Relaxed structures from a DFT study of C2H6 adsorbed on bare NiAl(110)

They can include metastable forms and reference structures, such as a clean host or a free molecule. Learned potentials proposed many of the starting structures, and made any amorphous part.

A slab (Al32C2H6Ni32), relaxed in r2SCAN+rVV10 with the first 32 atoms held:
72
Lattice="11.4299 0 0 -5.7149 8.0822 0 0 0 27" pbc="T T F"
Al 1.429 0 5
Al 4.286 0 5
Al 7.144 0 5
Al 10.001 0 5
Ni 0 2.021 5
Ni 2.857 2.021 5
Ni 5.715 2.021 5
Ni 8.572 2.021 5
Al -1.429 4.041 5
Al 1.429 4.041 5
Al 4.286 4.041 5
Al 7.144 4.041 5
Ni -2.857 6.062 5
Ni 0 6.062 5
Ni 2.857 6.062 5
Ni 5.715 6.062 5
Ni 0 0 7.021
Ni 2.857 0 7.021
Ni 5.715 0 7.021
Ni 8.572 0 7.021
Al -1.429 2.021 7.021
Al 1.429 2.021 7.021
Al 4.286 2.021 7.021
Al 7.144 2.021 7.021
Ni -2.857 4.041 7.021
Ni 0 4.041 7.021
Ni 2.857 4.041 7.021
Ni 5.715 4.041 7.021
Al -4.286 6.062 7.021
Al -1.429 6.062 7.021
Al 1.429 6.062 7.021
Al 4.286 6.062 7.021
Al 1.429 0.001 9.042
Al 4.286 0 9.043
Al 7.144 0.001 9.043
Al 10.001 0.001 9.043
Ni 0 2.022 9.012
Ni 2.857 2.021 9.015
Ni 5.715 2.021 9.013
Ni 8.572 2.021 9.014
Al -1.429 4.041 9.042
Al 1.429 4.041 9.042
Al 4.286 4.041 9.041
Al 7.144 4.041 9.042
Ni -2.857 6.062 9.014
Ni 0 6.062 9.014
Ni 2.856 6.062 9.012
Ni 5.715 6.062 9.013
Ni 2.856 0 10.947
Ni 5.716 0 10.947
Ni -2.857 4.041 10.947
Ni 0 4.042 10.947
Ni 2.857 4.041 10.947
Ni 5.714 4.042 10.946
Ni -5.714 8.081 10.947
Ni 8.572 0.001 10.951
Al -1.427 2.022 11.138
Al 1.428 2.021 11.142
Al 4.287 2.021 11.142
Al 7.142 2.023 11.14
Al -4.285 6.06 11.141
Al -1.429 6.062 11.142
Al 1.428 6.061 11.14
Al 4.286 6.059 11.135
H 8.645 0.027 13.791
H 5.4 7.619 14.027
H 4.449 6.188 14.419
C 4.669 7.213 14.732
C 3.409 8.064 14.774
H 9.346 1.008 15.075
H 2.676 7.662 15.476
H 5.149 7.157 15.71

A slab (Al32C2H6Ni32), relaxed in r2SCAN+rVV10 with the first 32 atoms held:
72
Lattice="11.4299 0 0 -5.7149 8.0822 0 0 0 27" pbc="T T F"
Al 1.429 0 5
Al 4.286 0 5
Al 7.144 0 5
Al 10.001 0 5
Ni 0 2.021 5
Ni 2.857 2.021 5
Ni 5.715 2.021 5
Ni 8.572 2.021 5
Al -1.429 4.041 5
Al 1.429 4.041 5
Al 4.286 4.041 5
Al 7.144 4.041 5
Ni -2.857 6.062 5
Ni 0 6.062 5
Ni 2.857 6.062 5
Ni 5.715 6.062 5
Ni 0 0 7.021
Ni 2.857 0 7.021
Ni 5.715 0 7.021
Ni 8.572 0 7.021
Al -1.429 2.021 7.021
Al 1.429 2.021 7.021
Al 4.286 2.021 7.021
Al 7.144 2.021 7.021
Ni -2.857 4.041 7.021
Ni 0 4.041 7.021
Ni 2.857 4.041 7.021
Ni 5.715 4.041 7.021
Al -4.286 6.062 7.021
Al -1.429 6.062 7.021
Al 1.429 6.062 7.021
Al 4.286 6.062 7.021
Al 1.428 0 9.042
Al 4.286 0 9.041
Al 7.144 0 9.042
Al 10.001 0 9.042
Ni 0 2.021 9.013
Ni 2.857 2.02 9.012
Ni 5.716 2.021 9.013
Ni 8.573 2.021 9.014
Al -1.429 4.041 9.043
Al 1.429 4.042 9.043
Al 4.285 4.042 9.043
Al 7.144 4.041 9.042
Ni -2.858 6.062 9.015
Ni 0 6.062 9.013
Ni 2.857 6.062 9.014
Ni 5.715 6.062 9.012
Ni 0 0 10.947
Ni 2.857 0 10.947
Ni 5.715 0 10.946
Ni 8.573 -0.001 10.947
Ni -2.858 4.041 10.947
Ni 0 4.041 10.947
Ni 5.716 4.04 10.946
Ni 2.857 4.04 10.951
Al -1.429 2.021 11.142
Al 1.428 2.019 11.139
Al 4.287 2.018 11.135
Al 7.145 2.019 11.141
Al -4.287 6.061 11.142
Al -1.428 6.062 11.143
Al 1.427 6.063 11.14
Al 4.287 6.062 11.14
H 2.839 3.974 13.793
H 5.227 3.221 14.127
H 4.129 1.849 14.283
C 4.413 2.807 14.729
C 3.233 3.764 14.792
H 3.517 4.72 15.236
H 2.413 3.352 15.385
H 4.813 2.595 15.723

A slab (Al32C2H6Ni32), relaxed in r2SCAN+rVV10 with the first 32 atoms held:
72
Lattice="11.4299 0 0 -5.7149 8.0822 0 0 0 27" pbc="T T F"
Al 1.429 0 5
Al 4.286 0 5
Al 7.144 0 5
Al 10.001 0 5
Ni 0 2.021 5
Ni 2.857 2.021 5
Ni 5.715 2.021 5
Ni 8.572 2.021 5
Al -1.429 4.041 5
Al 1.429 4.041 5
Al 4.286 4.041 5
Al 7.144 4.041 5
Ni -2.857 6.062 5
Ni 0 6.062 5
Ni 2.857 6.062 5
Ni 5.715 6.062 5
Ni 0 0 7.021
Ni 2.857 0 7.021
Ni 5.715 0 7.021
Ni 8.572 0 7.021
Al -1.429 2.021 7.021
Al 1.429 2.021 7.021
Al 4.286 2.021 7.021
Al 7.144 2.021 7.021
Ni -2.857 4.041 7.021
Ni 0 4.041 7.021
Ni 2.857 4.041 7.021
Ni 5.715 4.041 7.021
Al -4.286 6.062 7.021
Al -1.429 6.062 7.021
Al 1.429 6.062 7.021
Al 4.286 6.062 7.021
Al 1.429 0.001 9.042
Al 4.286 0.001 9.042
Al 7.143 0.001 9.042
Al 10.001 0.001 9.041
Ni 0 2.021 9.014
Ni 2.857 2.021 9.013
Ni 5.715 2.021 9.014
Ni 8.573 2.021 9.013
Al -1.429 4.042 9.043
Al 1.429 4.042 9.042
Al 4.287 4.041 9.043
Al 7.144 4.041 9.043
Ni -2.857 6.062 9.013
Ni 0 6.062 9.014
Ni 2.857 6.062 9.013
Ni 5.715 6.062 9.012
Ni 0 0 10.947
Ni 2.857 0.001 10.947
Ni 5.715 0.001 10.947
Ni 8.573 0 10.945
Ni -2.858 4.042 10.946
Ni 0.001 4.042 10.947
Ni 2.858 4.043 10.946
Ni 5.716 4.042 10.95
Al -1.429 2.021 11.143
Al 1.429 2.022 11.142
Al 4.285 2.021 11.141
Al 7.146 2.019 11.139
Al -4.284 6.064 11.138
Al -1.429 6.062 11.141
Al 1.429 6.063 11.141
Al 4.285 6.064 11.136
H 5.832 4.092 13.792
H 3.557 5.11 14.185
H 4.799 6.363 14.242
C 4.434 5.458 14.737
C 5.509 4.384 14.797
H 5.146 3.484 15.296
H 6.394 4.731 15.335
H 4.1 5.749 15.735

A slab (Al32C2H6Ni32), relaxed in r2SCAN+rVV10 with the first 32 atoms held:
72
Lattice="11.4299 0 0 -5.7149 8.0822 0 0 0 27" pbc="T T F"
Al 1.429 0 5
Al 4.286 0 5
Al 7.144 0 5
Al 10.001 0 5
Ni 0 2.021 5
Ni 2.857 2.021 5
Ni 5.715 2.021 5
Ni 8.572 2.021 5
Al -1.429 4.041 5
Al 1.429 4.041 5
Al 4.286 4.041 5
Al 7.144 4.041 5
Ni -2.857 6.062 5
Ni 0 6.062 5
Ni 2.857 6.062 5
Ni 5.715 6.062 5
Ni 0 0 7.021
Ni 2.857 0 7.021
Ni 5.715 0 7.021
Ni 8.572 0 7.021
Al -1.429 2.021 7.021
Al 1.429 2.021 7.021
Al 4.286 2.021 7.021
Al 7.144 2.021 7.021
Ni -2.857 4.041 7.021
Ni 0 4.041 7.021
Ni 2.857 4.041 7.021
Ni 5.715 4.041 7.021
Al -4.286 6.062 7.021
Al -1.429 6.062 7.021
Al 1.429 6.062 7.021
Al 4.286 6.062 7.021
Al 1.429 0.001 9.041
Al 4.287 0.001 9.042
Al 7.143 0.001 9.041
Al 10.001 0.001 9.041
Ni 0 2.021 9.014
Ni 2.858 2.021 9.014
Ni 5.715 2.021 9.013
Ni 8.572 2.022 9.013
Al -1.429 4.042 9.042
Al 1.428 4.041 9.042
Al 4.287 4.041 9.042
Al 7.144 4.042 9.043
Ni -2.857 6.062 9.013
Ni 0 6.062 9.014
Ni 2.856 6.062 9.013
Ni 5.716 6.062 9.013
Ni 0 0 10.946
Ni 2.858 0.002 10.947
Ni 5.715 0.002 10.947
Ni 8.571 0.001 10.944
Ni -2.857 4.043 10.946
Ni 0 4.042 10.947
Ni 2.858 4.043 10.947
Ni 5.714 4.045 10.95
Al -1.43 2.021 11.142
Al 1.429 2.022 11.142
Al 4.287 2.023 11.142
Al 7.144 2.022 11.142
Al -4.284 6.065 11.139
Al -1.429 6.063 11.141
Al 1.428 6.063 11.141
Al 4.284 6.064 11.132
H 5.815 4.53 13.848
H 4.338 6.605 14.047
H 3.429 5.127 14.367
C 4.249 5.753 14.729
C 5.55 4.97 14.815
H 6.382 5.608 15.123
H 5.476 4.15 15.533
H 3.956 6.154 15.701

A slab (Al32C2H6Ni32), relaxed in rev-vdW-DF2 with the first 32 atoms held:
72
Lattice="11.5225 0 0 -5.7612 8.1476 0 0 0 27.2187" pbc="T T F"
Al 1.441 0 5.04
Al 4.321 0 5.04
Al 7.202 0 5.04
Al 10.082 0 5.04
Ni 0 2.037 5.04
Ni 2.88 2.037 5.04
Ni 5.761 2.037 5.04
Ni 8.641 2.037 5.04
Al -1.441 4.074 5.04
Al 1.441 4.074 5.04
Al 4.321 4.074 5.04
Al 7.202 4.074 5.04
Ni -2.88 6.111 5.04
Ni 0 6.111 5.04
Ni 2.88 6.111 5.04
Ni 5.761 6.111 5.04
Ni 0 0 7.078
Ni 2.88 0 7.078
Ni 5.761 0 7.078
Ni 8.641 0 7.078
Al -1.441 2.037 7.078
Al 1.441 2.037 7.078
Al 4.321 2.037 7.078
Al 7.202 2.037 7.078
Ni -2.88 4.074 7.078
Ni 0 4.074 7.078
Ni 2.88 4.074 7.078
Ni 5.761 4.074 7.078
Al -4.321 6.111 7.078
Al -1.441 6.111 7.078
Al 1.441 6.111 7.078
Al 4.321 6.111 7.078
Al 1.441 0.001 9.118
Al 4.321 0.001 9.118
Al 7.201 0.001 9.118
Al 10.082 0.001 9.118
Ni 0.001 2.038 9.081
Ni 2.88 2.037 9.084
Ni 5.761 2.038 9.082
Ni 8.642 2.037 9.082
Al -1.44 4.074 9.118
Al 1.44 4.074 9.118
Al 4.321 4.074 9.118
Al 7.202 4.074 9.118
Ni -2.88 6.111 9.083
Ni 0 6.111 9.083
Ni 2.88 6.111 9.08
Ni 5.762 6.111 9.082
Ni 0.001 0 11.04
Ni 2.88 0 11.041
Ni 5.761 0.001 11.04
Ni 8.64 0.001 11.041
Ni -2.88 4.074 11.04
Ni 0 4.074 11.041
Ni 2.88 4.074 11.041
Ni 5.761 4.074 11.04
Al -1.439 2.038 11.239
Al 1.44 2.037 11.243
Al 4.321 2.037 11.243
Al 7.2 2.039 11.24
Al -4.32 6.11 11.242
Al -1.44 6.111 11.243
Al 1.44 6.11 11.241
Al 4.321 6.109 11.236
H 8.637 0.062 13.946
H 5.35 7.686 14.193
H 4.374 6.261 14.602
C 9.116 0.016 14.939
C 4.608 7.293 14.907
H 9.35 1.049 15.237
H 2.608 7.772 15.645
H 5.091 7.243 15.894

A slab (Al32C2H6Ni32), relaxed in vdW-DF2 with the first 32 atoms held:
72
Lattice="11.7522 0 0 -5.8761 8.3101 0 0 0 27.7614" pbc="T T F"
Al 1.469 0 5.141
Al 4.407 0 5.141
Al 7.346 0 5.141
Al 10.283 0 5.141
Ni 0 2.078 5.141
Ni 2.938 2.078 5.141
Ni 5.876 2.078 5.141
Ni 8.814 2.078 5.141
Al -1.469 4.155 5.141
Al 1.469 4.155 5.141
Al 4.407 4.155 5.141
Al 7.346 4.155 5.141
Ni -2.938 6.233 5.141
Ni 0 6.233 5.141
Ni 2.938 6.233 5.141
Ni 5.876 6.233 5.141
Ni 0 0 7.219
Ni 2.938 0 7.219
Ni 5.876 0 7.219
Ni 8.814 0 7.219
Al -1.469 2.078 7.219
Al 1.469 2.078 7.219
Al 4.407 2.078 7.219
Al 7.346 2.078 7.219
Ni -2.938 4.155 7.219
Ni 0 4.155 7.219
Ni 2.938 4.155 7.219
Ni 5.876 4.155 7.219
Al -4.407 6.233 7.219
Al -1.469 6.233 7.219
Al 1.469 6.233 7.219
Al 4.407 6.233 7.219
Ni 0.001 2.078 9.25
Al 1.47 0 9.311
Al 4.407 0 9.312
Al 7.344 0 9.311
Al 10.283 0 9.311
Ni 2.938 2.078 9.253
Ni 5.876 2.078 9.252
Ni 8.813 2.078 9.251
Al -1.469 4.156 9.312
Al 1.469 4.155 9.312
Al 4.407 4.155 9.312
Al 7.345 4.155 9.312
Ni -2.937 6.232 9.252
Ni 0 6.233 9.253
Ni 2.937 6.232 9.25
Ni 5.877 6.233 9.251
Ni 0.002 0 11.277
Ni 2.937 0 11.28
Ni 5.877 0 11.28
Ni 8.813 0 11.278
Ni -2.938 4.155 11.279
Ni 0 4.156 11.28
Ni 2.938 4.155 11.28
Ni 5.876 4.155 11.28
Al -1.468 2.08 11.466
Al 1.469 2.079 11.475
Al 4.407 2.078 11.476
Al 7.345 2.079 11.476
Al -4.406 6.231 11.474
Al -1.469 6.233 11.476
Al 1.47 6.233 11.476
Al 4.407 6.231 11.468
H 5.813 8.216 14.374
H 9.154 0.124 14.499
H 9.933 1.584 15.111
C 9.799 0.513 15.291
C 5.276 8.09 15.319
H 5.142 7.017 15.481
H 0.041 0.16 16.118
H 9.267 0.4 16.239
